Relaxed structures: amorphous SiO2/HfO2 with an oxide layer of 50% Gd and 50% Po

Each slab has the added oxide between SiO2 below and HfO2 above. Learned potentials melted, quenched and relaxed it. DFT then relaxed only its middle, for up to 12 steps.

A slab (Gd4Hf24O110Po4Si24), relaxed in r2SCAN:
166
Lattice="10.5 0 0 0 10.5 0 0 0 29" pbc="T T F"
O 7.487 4.775 5.052
O 4.785 4.361 5.161
O 6.222 2.207 5.324
O 2.153 3.563 5.521
O 9.976 4.324 5.485
O 9.567 6.902 5.517
Si 6.265 3.812 5.61
O 1.538 8.068 5.737
O 0.274 1.742 5.811
Si 8.825 5.439 5.815
O 9.984 9.557 5.906
O 6.051 10.086 5.884
O 8.296 1.01 5.978
Si 3.409 4.463 6.044
Si 0.625 3.317 6.055
O 2.889 5.972 6.066
O 4.306 8.141 6.141
Si 6.728 1.001 6.308
Si 10.488 8.053 6.255
Si 9.77 0.587 6.398
Si 2.859 7.511 6.505
Si 5.507 8.925 6.887
O 6.395 3.799 7.231
O 8.242 5.737 7.301
O 6.797 7.999 7.325
O 0.604 3.731 7.609
O 3.838 4.085 7.578
O 6.477 1.127 7.936
O 0.049 7.833 7.907
O 9.853 0.628 8.005
Si 7.15 6.618 8.118
O 2.609 7.785 8.089
Si 5.287 4.387 8.24
O 4.895 9.647 8.206
O 5.663 5.964 8.306
Si 1.274 7.297 8.831
Si 5.336 0.525 8.932
O 1.476 5.721 8.922
O 3.983 1.402 9.146
Si 0.977 4.228 9.081
Si 10.303 0.663 9.52
O 1.414 0.858 9.556
O 7.741 6.82 9.648
O 2.147 3.329 9.723
O 5.209 3.876 9.779
Si 2.65 1.816 9.976
O 10.156 4.272 10
O 9.386 1.813 10.172
O 6.111 0.312 10.341
O 1.179 7.82 10.331
O 7.62 3.748 10.447
O 9.932 9.835 10.374
Si 9.139 3.288 10.749
Si 6.185 4.176 11.042
Si 7.329 6.951 11.251
O 6.594 8.389 11.374
O 6.21 5.734 11.511
O 4.265 9.458 11.536
O 3.003 1.736 11.56
Si 5.865 9.798 11.578
Si 1.147 7.342 11.861
Si 10.145 9.917 11.978
O 0.671 5.851 12.148
O 9.277 3.232 12.345
O 5.775 3.268 12.337
O 0.453 0.766 12.351
O 2.655 7.486 12.448
O 8.389 6.866 12.465
O 0.251 8.513 12.583
Si 3.508 8.811 12.787
O 8.781 10.04 12.812
O 6.256 0.036 12.974
Po 2.198 1.418 13.368
O 2.496 9.914 13.43
Gd 8.154 1.581 13.517
Po 10.013 5.129 13.707
Si 5.12 2.966 13.825
O 4.244 1.62 13.884
O 4.525 8.337 13.938
O 1.207 4.135 14.362
O 4.274 4.218 14.417
Gd 8.83 8.456 14.414
O 6.443 2.671 14.732
O 10.232 6.78 14.885
O 9.093 3.143 15.013
Gd 5.095 6.397 14.984
Po 5.811 9.94 15.113
O 6.726 8.143 15.223
O 7.744 0.171 15.262
Po 1.775 8.507 15.625
O 0.045 9.627 15.629
Hf 2.545 4.1 15.774
O 6.759 5.398 15.946
O 3.189 6.067 15.949
O 3.164 9.905 16.08
Hf 7.637 3.57 16.159
O 2.586 2.197 16.297
Gd 10.03 0.691 17.379
O 8.106 2.136 17.488
O 1.817 7.763 17.491
O 1.796 4.643 17.578
O 4.938 7.235 17.646
O 5.276 9.995 17.587
Hf 3.341 0.791 17.683
O 5.123 1.987 17.747
O 4.839 4.721 17.825
O 8.241 4.705 17.789
O 8.299 9.979 17.871
O 1.484 10.448 17.995
Hf 6.55 5.91 18.064
Hf 3.2 6.198 18.096
Hf 6.729 0.832 18.313
O 10.337 2.439 18.796
O 3.011 2.36 19.126
O 6.979 7.575 19.082
O 10.266 7.721 19.101
Hf 4.98 8.709 19.229
Hf 4.87 3.353 19.31
Hf 8.612 3.473 19.316
Hf 1.394 3.63 19.307
Hf 1.405 8.877 19.275
Hf 8.648 8.733 19.391
O 3.201 7.627 19.532
O 6.771 2.339 19.65
O 3.48 10.143 19.567
O 10.191 4.72 19.842
O 3.172 4.881 19.776
O 6.589 4.87 19.763
O 6.613 10.042 19.846
O 10.178 10.151 19.804
O 1.459 3.689 21.41
O 4.961 3.685 21.408
O 8.456 3.687 21.407
O 1.463 8.938 21.414
O 4.957 8.937 21.407
O 8.458 8.936 21.41
O 1.459 0.966 21.606
O 4.957 0.965 21.607
O 8.458 0.963 21.604
O 1.459 6.217 21.604
O 4.959 6.214 21.602
O 8.459 6.215 21.605
Hf 3.209 5.102 21.89
Hf 6.708 5.102 21.891
Hf 10.208 5.104 21.892
Hf 3.208 10.351 21.896
Hf 6.706 10.352 21.892
Hf 10.208 10.353 21.895
Hf 1.458 2.439 22.994
Hf 4.958 2.439 22.995
Hf 8.457 2.44 22.992
Hf 1.46 7.688 22.996
Hf 4.959 7.689 22.992
Hf 8.459 7.689 22.995
O 3.206 1.292 23.421
O 6.709 1.294 23.417
O 10.208 1.294 23.419
O 3.21 3.734 23.366
O 6.708 3.736 23.368
O 10.206 3.736 23.366
O 3.21 6.541 23.417
O 6.709 6.543 23.416
O 10.21 6.543 23.419
O 3.212 8.984 23.372
O 6.706 8.985 23.367
O 10.208 8.985 23.37

A slab (Gd4Hf24O110Po4Si24), relaxed in r2SCAN:
166
Lattice="10.5 0 0 0 10.5 0 0 0 29" pbc="T T F"
O 8.751 1.072 5.008
O 0.899 1.515 5.125
O 9.747 3.645 5.216
O 7.981 8.925 5.286
O 6.188 0.344 5.486
O 3.649 1.097 5.54
O 9.071 6.394 5.492
Si 9.928 2.061 5.596
Si 7.746 10.481 5.726
O 7.373 4.471 5.865
Si 8.949 4.845 5.997
Si 2.13 1.106 6.124
Si 8.864 7.868 6.167
O 10.311 8.581 6.247
Si 5.07 1.144 6.338
O 5.533 2.681 6.505
O 1.906 10.106 6.7
Si 6.373 3.944 7.015
O 9.815 1.931 7.225
O 8.029 0.079 7.331
O 2.064 2.247 7.257
O 5.334 5.141 7.356
Si 0.784 9.171 7.383
O 9.45 4.824 7.554
O 8.181 7.773 7.652
O 4.922 0.519 7.839
O 1.421 7.861 8.069
Si 9.256 0.728 8.164
O 7.304 3.575 8.309
O 10.433 10.126 8.396
O 3.167 4.187 8.505
Si 4.35 5.271 8.625
Si 2.384 2.801 8.72
O 3.718 6.763 8.704
Si 8.484 4.566 8.838
Si 2.719 7.959 9.114
Si 8.28 7.454 9.236
O 3.424 9.437 9.187
Si 4.239 0.357 9.274
O 7.745 5.892 9.382
O 3.29 1.664 9.496
O 9.071 1.444 9.573
O 1.006 2.837 9.591
O 9.734 7.566 9.814
O 9.235 3.944 10.122
O 4.981 4.913 10.077
O 7.156 8.318 10.081
Si 10.07 2.545 10.276
O 5.402 0.375 10.424
O 2.344 7.754 10.73
O 4.999 7.41 11.255
O 5.434 2.805 11.388
Si 4.621 4.211 11.504
Si 6.523 7.929 11.518
Si 5.95 1.299 11.671
O 10.074 2.042 11.798
Si 3.526 7.702 11.912
Gd 10.402 7.842 11.88
O 3.071 4.205 11.957
O 9.416 9.861 11.994
O 7.531 1.324 12.054
O 0.685 5.67 12.228
O 7.624 6.865 12.195
Po 7.505 4.821 12.401
Si 9.12 0.843 12.483
O 5.53 4.987 12.648
O 3.684 9.139 12.627
O 6.358 9.073 12.664
Si 2.085 5.261 12.879
O 3.152 6.541 12.934
O 5.126 0.813 12.994
Si 5.012 9.722 13.355
O 0.975 8.269 13.681
O 9.369 1.083 14.075
O 7.761 4.746 14.301
O 1.967 4.772 14.423
O 4.977 9.652 14.944
Si 0.939 8.804 15.171
O 1.476 10.365 15.309
Po 7.294 0.23 15.658
Hf 0.101 1.434 15.737
O 9.847 8.908 15.689
O 5.647 6.717 15.877
O 9.75 3.237 16.023
Gd 0.342 5.12 15.996
Po 3.938 5.508 16.034
O 9.024 6.334 16.036
Gd 3.53 0.562 16.058
O 1.943 2.29 16.212
O 5.455 4.137 16.228
Hf 7.228 5.455 16.191
O 1.848 7.857 16.154
O 5.787 1.439 16.267
O 8.861 0.946 16.719
O 7.165 9.456 17.212
Po 9.28 8.069 17.535
O 7.544 4.1 17.643
O 3.375 4.298 17.689
O 3.631 9.526 17.743
O 7.254 6.626 17.942
O 3.706 6.72 17.864
O 0.353 1.493 17.988
O 3.838 1.688 18.043
Hf 5.63 2.799 18.006
O 0.393 4.077 18.033
O 0.446 6.66 17.953
Gd 5.531 8.069 17.99
O 0.451 9.279 18.019
Hf 9.1 2.769 18.176
Hf 2.019 2.817 18.298
Hf 2.092 8.14 18.266
O 7.278 1.797 18.392
O 5.53 4.325 19.337
O 5.624 9.637 19.549
O 8.936 9.594 19.464
Hf 0.274 0.129 19.557
Hf 3.85 0.228 19.558
Hf 7.314 0.216 19.599
Hf 0.276 5.421 19.599
Hf 3.767 5.433 19.559
Hf 7.373 5.446 19.554
O 9.032 4.217 19.672
O 2.106 4.275 19.846
O 2.13 9.557 19.786
O 2.051 1.565 19.948
O 2.111 6.842 19.941
O 5.45 1.624 20.007
O 9.194 1.568 19.979
O 9.081 6.706 19.989
O 5.51 6.773 19.98
O 0.311 0.417 21.635
O 3.812 0.413 21.633
O 7.316 0.411 21.634
O 0.319 5.668 21.64
O 3.811 5.661 21.637
O 7.312 5.662 21.635
O 0.314 2.946 21.826
O 3.813 2.938 21.83
O 7.316 2.938 21.829
O 0.316 8.194 21.829
O 3.814 8.187 21.832
O 7.315 8.188 21.83
Hf 2.062 1.827 22.115
Hf 5.563 1.825 22.117
Hf 9.066 1.826 22.119
Hf 2.064 7.075 22.124
Hf 5.564 7.074 22.121
Hf 9.066 7.077 22.119
Hf 0.315 4.411 23.221
Hf 3.813 4.41 23.221
Hf 7.315 4.41 23.219
Hf 0.315 9.664 23.219
Hf 3.815 9.661 23.218
Hf 7.316 9.661 23.218
O 2.062 0.456 23.588
O 5.564 0.454 23.59
O 9.062 0.454 23.594
O 2.062 3.262 23.645
O 5.564 3.262 23.643
O 9.066 3.262 23.647
O 2.064 5.705 23.6
O 5.562 5.703 23.593
O 9.061 5.703 23.591
O 2.064 8.515 23.648
O 5.565 8.513 23.644
O 9.066 8.512 23.646

A slab (Gd4Hf24O110Po4Si24), relaxed in r2SCAN:
166
Lattice="10.5 0 0 0 10.5 0 0 0 30" pbc="T T F"
O 8.5 3.417 5.141
O 6.526 1.433 5.66
Si 7.221 2.867 6.061
O 3.839 0.305 6.229
O 5.876 3.805 6.274
Si 9.366 3.855 6.531
Si 5.399 0.698 6.626
O 9.153 5.465 6.683
O 0.466 3.497 6.751
O 6.089 9.77 6.894
O 1.533 9.385 7.08
Si 2.679 0.043 7.377
O 8.234 2.994 7.413
O 3.312 3.668 7.374
O 7.688 7.738 7.471
O 1.906 1.447 7.609
Si 4.943 3.433 7.584
Si 1.785 3.06 7.676
O 5.182 1.82 7.816
Si 8.811 6.591 7.804
O 10.291 7.312 7.996
Si 6.584 8.789 8.061
Si 1.046 8.331 8.259
O 2.461 7.602 8.703
O 5.242 8.067 8.683
O 3.459 9.999 8.723
O 5.672 4.279 8.764
O 8.081 5.749 9.001
O 7.314 9.8 9.11
O 1.367 3.552 9.172
Si 3.756 8.474 9.255
O 0.505 9.265 9.473
Si 6.743 5.103 9.789
Si 7.783 9.677 10.595
O 6.191 6.31 10.694
Si 1.361 3.56 10.792
O 8.61 8.229 10.769
O 3.997 8.509 10.836
Si 10.065 9.122 10.774
O 9.16 0.009 10.871
O 7.233 4.011 10.953
O 0.241 2.544 11.419
O 1.018 5.047 11.391
O 2.804 3.099 11.454
O 6.48 9.71 11.515
Si 4.938 9.276 11.907
O 0.284 8.487 12.011
O 1.355 0.402 12.25
O 4.095 0.121 12.256
O 5.073 3.966 12.438
Si 6.702 3.974 12.506
Gd 7.102 7.165 12.534
Si 0.296 1.59 12.726
Si 3.567 3.623 12.813
Si 1.021 5.189 13.04
Si 2.678 10.359 12.987
O 5.27 8.341 13.162
O 2.56 8.742 13.208
O 9.366 1.055 13.254
O 7.336 2.691 13.255
O 2.567 4.749 13.424
Si 1.003 8.247 13.414
O 7.073 5.219 13.485
O 10.299 4.446 13.71
O 1.038 6.69 13.674
O 1.086 2.163 14.026
O 3.693 2.605 14.081
O 8.548 7.718 14.093
Si 8.164 1.659 14.185
O 2.844 0.317 14.547
O 0.49 9.174 14.632
O 7.086 0.617 14.788
Si 2.459 1.899 14.884
Gd 4.305 8.766 15.218
O 3.993 6.586 15.347
O 8.986 2.392 15.423
Po 8.991 4.666 15.661
O 6.232 7.955 15.834
Po 8.313 8.269 15.972
Si 0.838 8.815 16.228
O 2.361 8.225 16.304
O 2.145 2.199 16.385
Gd 5.834 5.792 16.382
Po 2.346 5.976 16.387
O 10.427 7.532 16.545
Po 6.074 1.194 16.715
O 8.066 6.367 16.695
O 7.378 4.005 16.877
O 0.153 4.335 16.924
O 4.524 10.345 16.88
Gd 0.077 1.956 17.047
O 3.887 4.773 17.114
O 0.518 10.145 17.086
O 7.498 10.439 17.262
O 2.126 6.15 18.518
O 5.797 6.088 18.661
O 9.465 0.907 18.846
O 2.195 0.874 18.902
O 5.765 0.977 18.854
O 9.258 3.483 18.911
O 5.704 3.62 19.02
O 9.232 5.984 19.029
O 2.301 8.891 18.987
O 5.779 8.943 19.04
O 9.207 8.854 19.03
O 2.18 3.639 19.057
Hf 3.987 4.767 19.164
Hf 7.517 4.836 19.184
Hf 0.421 4.861 19.203
Hf 3.978 10.159 19.156
Hf 0.542 10.106 19.283
Hf 7.553 10.099 19.295
Hf 2.256 7.513 20.424
Hf 5.734 7.475 20.395
Hf 2.25 2.197 20.477
Hf 9.296 2.206 20.475
Hf 5.75 2.257 20.49
O 3.949 6.333 20.452
Hf 9.237 7.429 20.461
O 4.029 1.065 20.621
O 0.6 6.346 20.603
O 7.411 6.308 20.61
O 7.531 1.091 20.658
O 0.527 1.06 20.771
O 0.425 3.616 20.897
O 3.997 3.576 20.91
O 7.519 3.626 20.873
O 0.508 8.828 20.9
O 7.5 8.803 20.936
O 4.007 8.861 20.882
O 2.248 2.449 22.568
O 5.744 2.453 22.571
O 9.25 2.456 22.567
O 2.249 7.701 22.559
O 5.749 7.704 22.564
O 9.249 7.706 22.568
O 2.248 4.975 22.756
O 5.75 4.979 22.758
O 9.248 4.983 22.765
O 2.25 10.227 22.762
O 5.751 10.232 22.757
O 9.25 10.232 22.754
Hf 3.999 3.86 23.049
Hf 0.499 9.115 23.046
Hf 4.001 9.114 23.046
Hf 7.5 9.115 23.046
Hf 0.496 3.864 23.05
Hf 7.5 3.867 23.052
Hf 9.251 1.2 24.148
Hf 2.25 6.448 24.143
Hf 5.75 6.451 24.147
Hf 2.25 1.198 24.153
Hf 5.75 1.197 24.152
Hf 9.25 6.453 24.153
O 0.495 2.491 24.525
O 3.995 2.493 24.529
O 7.501 2.491 24.522
O 0.501 7.743 24.519
O 3.998 7.743 24.518
O 7.499 7.745 24.52
O 0.498 0.049 24.575
O 7.5 0.05 24.574
O 4.002 0.051 24.574
O 0.501 5.302 24.576
O 3.999 5.302 24.57
O 7.497 5.303 24.581

A slab (Gd4Hf24O110Po4Si24), relaxed in r2SCAN:
166
Lattice="10.5 0 0 0 10.5 0 0 0 29" pbc="T T F"
O 1.021 2.878 5.094
O 8.848 3.365 5.074
O 9.662 0.844 5.224
O 8.934 8.699 5.221
O 3.728 3.622 5.259
O 1.872 5.429 5.281
O 8.555 5.945 5.303
O 5.6 1.878 5.562
Si 10.038 2.383 5.614
O 6.349 4.383 5.556
Si 2.183 3.877 5.689
Si 7.954 4.515 5.82
O 3.03 7.819 5.908
Si 5.149 3.364 6.007
Si 9.135 7.288 6.023
Si 8.817 10.15 5.956
O 4.617 9.996 6.076
O 7.244 10.468 6.073
Si 1.817 6.752 6.236
O 0.26 7.228 6.2
Si 5.798 0.552 6.452
Si 4.233 8.568 6.743
O 5.679 7.827 6.938
O 10.024 2.492 7.241
O 2.139 3.711 7.31
O 8.171 4.303 7.435
O 8.223 7.359 7.381
O 9.385 9.998 7.457
O 4.959 3.397 7.635
O 2.187 6.271 7.747
O 5.723 0.973 8.034
Si 6.803 7.678 8.107
Si 9.48 3.697 8.183
O 0.044 4.913 8.286
Si 1.66 4.864 8.342
O 3.749 8.803 8.257
O 1.15 9.013 8.254
Si 10.202 9.527 8.738
Si 5.463 2.347 8.807
O 6.343 6.37 8.964
O 6.926 2.892 9.137
Si 2.513 9.418 9.06
O 2.522 0.53 9.162
O 6.945 8.916 9.182
O 10.44 0.337 9.664
O 9.405 8.408 9.669
O 1.173 2.795 9.791
O 9.178 3.594 9.787
O 2.341 5.17 9.814
Si 1.289 1.273 10
O 4.9 2.033 10.31
Si 7.715 3.452 10.379
Si 7.964 8.581 10.419
Si 6.253 6.135 10.553
O 2.451 8.875 10.616
O 7.02 4.779 10.994
O 4.686 6.11 11.02
Si 3.214 5.369 11.127
O 7.217 7.323 11.189
O 1.504 0.674 11.6
O 7.81 2.339 11.56
O 8.251 9.644 11.631
O 3.425 3.898 11.731
Si 1.709 9.579 11.889
Po 5.977 1.349 12.077
O 0.307 8.753 12.137
O 2.267 6.151 12.279
Po 0.286 5.716 12.491
O 0.479 3.807 12.786
Si 9.395 9.286 12.805
O 5.441 3.095 12.969
O 4.002 1.081 13.22
Gd 9.409 2.149 13.336
O 2.56 9.367 13.268
O 5.265 9.338 13.485
Po 3.304 3.219 13.591
O 8.775 8.037 13.637
O 9.74 0.042 13.703
Si 3.896 10.063 13.858
O 7.242 1.609 13.96
O 8.278 4.085 14.11
O 0.158 5.957 14.527
Gd 6.78 8.261 14.636
Hf 6.461 3.242 14.79
O 4.461 4.426 14.79
O 10.371 2.763 15.403
O 3.803 10.227 15.502
Hf 9.465 4.541 15.629
O 5.893 6.62 15.733
O 2.786 2.079 15.819
O 5.444 1.929 15.912
Po 10.092 7.974 15.863
Si 4.073 1.206 16.249
O 8.756 6.37 16.322
O 7.876 9.174 16.26
O 1.571 7.781 16.442
O 7.534 3.931 16.507
Gd 3.452 6.007 16.501
O 1.904 4.499 16.778
Hf 1.197 2.68 16.965
Hf 6.871 5.895 17.304
O 0.947 0.657 17.523
O 9.824 4.018 17.692
O 5.017 5.002 17.679
O 3.937 0.773 17.801
O 4.058 7.838 17.829
Gd 2.506 9.444 17.761
O 9.76 8.289 17.869
O 8.773 0.93 18.152
Hf 7.998 9.467 18.228
Hf 8.064 2.894 18.369
O 6.906 7.523 18.492
O 6.271 2.306 18.939
O 7.181 4.684 19.027
O 1.096 2.677 19.079
O 6.286 9.916 19.11
O 1.328 6.164 19.236
Hf 0.045 0.761 19.331
Hf 5.146 7.99 19.445
Hf 4.968 0.909 19.544
Hf 5.264 4.273 19.526
Hf 0.224 4.534 19.519
O 1.192 9.507 19.52
Hf 0.163 7.718 19.605
O 4.032 2.698 20.034
O 9.214 2.766 19.997
O 4.451 6.124 20.029
O 9.409 6.115 20.009
O 3.942 9.618 19.985
O 9.184 9.585 19.965
O 5.248 0.897 21.636
O 10.495 0.895 21.616
O 5.246 4.396 21.635
O 10.496 4.39 21.62
O 5.249 7.891 21.634
O 10.496 7.895 21.618
O 2.72 0.894 21.823
O 7.967 0.891 21.82
O 2.722 4.39 21.826
O 7.967 4.392 21.813
O 2.723 7.895 21.825
O 7.968 7.891 21.81
Hf 3.838 2.641 22.121
Hf 9.085 2.642 22.098
Hf 3.839 6.143 22.118
Hf 9.086 6.141 22.098
Hf 3.837 9.644 22.117
Hf 9.084 9.641 22.097
Hf 1.244 0.891 23.206
Hf 6.503 0.89 23.217
Hf 1.248 4.389 23.208
Hf 6.503 4.391 23.215
Hf 1.247 7.892 23.206
Hf 6.505 7.889 23.213
O 2.395 2.639 23.642
O 5.209 2.646 23.595
O 7.651 2.642 23.631
O 10.453 2.641 23.573
O 2.394 6.142 23.635
O 5.207 6.143 23.594
O 7.652 6.141 23.629
O 10.454 6.142 23.572
O 2.393 9.642 23.639
O 5.207 9.644 23.589
O 7.651 9.636 23.631
O 10.451 9.647 23.571

A slab (Gd4Hf24O110Po4Si24), relaxed in r2SCAN:
166
Lattice="10.5 0 0 0 10.5 0 0 0 30" pbc="T T F"
O 0.058 4.29 5.401
O 0.013 8.662 5.393
O 9.067 2.102 5.51
O 8.322 10.027 5.472
O 1.52 6.485 5.644
O 8.272 7.332 5.667
O 2.578 8.879 5.733
O 6.614 1.457 5.791
O 2.605 4.09 5.766
O 8.034 4.657 5.863
Si 9.034 8.709 6.043
Si 8.101 0.973 6.146
Si 9.26 3.594 6.07
Si 1.323 4.971 6.141
Si 1.286 8.006 6.121
O 4.821 10.1 6.156
O 4.25 2.17 6.25
O 4.728 7.453 6.287
Si 5.319 1.043 6.646
O 4.949 4.838 6.589
Si 3.943 8.838 6.583
Si 3.852 3.66 6.678
Si 8.076 6.075 6.67
Si 5.199 6.271 7.293
O 6.773 6.34 7.554
O 9.481 3.463 7.687
O 1.049 8.034 7.734
O 9.126 8.83 7.667
O 8.233 0.871 7.769
O 1.112 4.947 7.769
O 9.29 6.03 7.752
O 5.707 0.946 8.236
O 3.523 3.583 8.239
O 3.565 8.89 8.162
Si 10.117 4.784 8.391
O 4.507 6.543 8.74
Si 10.39 8.672 8.67
O 0.105 10.321 8.838
Si 7.152 0.854 8.988
O 1.491 1.993 9.015
Si 4.17 7.986 9.355
Si 2.826 2.886 9.522
O 5.55 8.616 9.848
Si 0.617 0.916 9.892
O 7.587 10.058 9.871
O 9.989 4.815 9.986
O 6.801 2.075 10.074
O 4.007 1.944 10.166
O 0.085 8.124 10.175
O 7.945 7.366 10.335
Si 7.033 8.659 10.505
O 2.392 3.982 10.615
O 3.157 7.8 10.588
O 10.079 1.84 10.773
Si 5.409 1.986 10.982
O 1.23 10.424 11.066
Po 8.575 5.468 11.323
Si 0.411 9.057 11.505
O 5.603 0.593 11.77
O 5.29 3.094 12.143
O 6.669 8.789 12.123
Si 3.051 8.046 12.182
O 9.487 9.328 12.204
Si 9.975 2.47 12.279
O 8.8 3.586 12.3
Po 1.638 5.088 12.348
O 10.139 6.101 12.385
O 1.477 8.3 12.475
O 3.964 9.303 12.622
Si 5.519 9.794 12.672
O 0.919 3.16 12.825
O 3.475 6.748 13.018
O 9.785 1.339 13.427
Si 4.946 3.067 13.768
O 3.746 4.217 13.935
Po 8.71 10.179 13.929
O 5.827 9.978 14.25
O 4.021 1.803 14.341
O 1.587 5.274 14.446
O 6.314 3.376 14.514
Gd 2.012 2.762 15.034
Hf 3.784 6.061 14.982
O 10.073 9.354 14.987
Po 4.034 10.003 15.333
Gd 7.615 4.962 15.383
O 9.185 6.793 15.485
O 5.638 5.992 15.586
O 3.974 8.02 15.599
O 9.767 4.259 15.77
Hf 0.46 5.875 16.047
O 0.121 1.86 16.063
O 7.76 9.851 16.451
O 2.323 0.69 16.613
O 2.78 5.769 16.666
Hf 9.232 8.399 16.757
O 2.884 3.117 17.04
O 4.962 10.162 17.138
Si 0.755 0.85 17.167
O 0.559 7.515 17.171
O 7.643 4.147 17.366
Hf 9.571 3.235 17.544
Gd 5.364 7.326 17.565
O 0.084 9.957 17.568
O 5.806 1.942 17.664
O 0.681 4.812 17.811
O 7.801 7.412 17.819
Hf 3.824 1.505 18.027
Hf 6.968 0.247 18.07
O 8.396 1.637 18.195
O 4.866 5.307 18.35
Hf 2.927 4.551 18.428
O 0.54 1.837 18.481
Hf 6.082 3.732 18.593
O 3.595 8.085 18.757
Gd 1.409 8.599 19.045
O 3.115 0.179 19.234
O 4.107 3.072 19.237
O 8.451 9.848 19.251
O 6.129 8.328 19.395
O 9.465 3.772 19.467
O 9.825 7.277 19.515
Hf 0.076 5.402 19.696
Hf 9.595 1.038 19.846
Hf 8.049 8.008 19.907
O 5.88 0.317 19.994
Hf 4.45 9.359 20.044
O 1.749 4.215 20.162
O 6.805 3.903 20.333
O 0.532 10.266 20.349
O 1.572 6.814 20.449
O 8.171 1.301 21.327
O 0.102 1.954 21.524
O 3.056 9.494 21.546
O 10.304 5.21 21.716
O 8.046 6.266 21.734
O 4.63 5.48 21.85
O 8.219 9.097 21.79
O 5.534 8.854 21.931
Hf 1.423 0.303 22.131
Hf 1.137 3.649 22.096
Hf 6.121 3.962 22.117
Hf 6.563 0.2 22.199
O 5.427 2.04 22.271
Hf 1.029 6.91 22.353
O 0.571 8.879 22.467
O 2.45 2.199 22.623
Hf 6.701 7.383 22.878
Hf 9.121 1.885 23.041
O 2.065 5.106 23.102
O 7.754 3.38 23.163
Hf 8.91 5.193 23.259
Hf 3.909 9.02 23.334
Hf 9.294 9.163 23.5
O 6.631 5.456 23.565
O 2.613 7.433 23.56
O 7.943 0.341 23.707
O 10.442 0.435 23.652
Hf 4.036 1.79 23.704
O 10.217 3.573 23.684
Hf 3.919 5.693 23.665
O 9.993 6.853 23.744
O 5.227 0.101 23.825
O 2.714 0.082 23.864
O 4.998 7.406 24.098
O 4.367 3.74 24.179
O 7.76 8.141 24.271
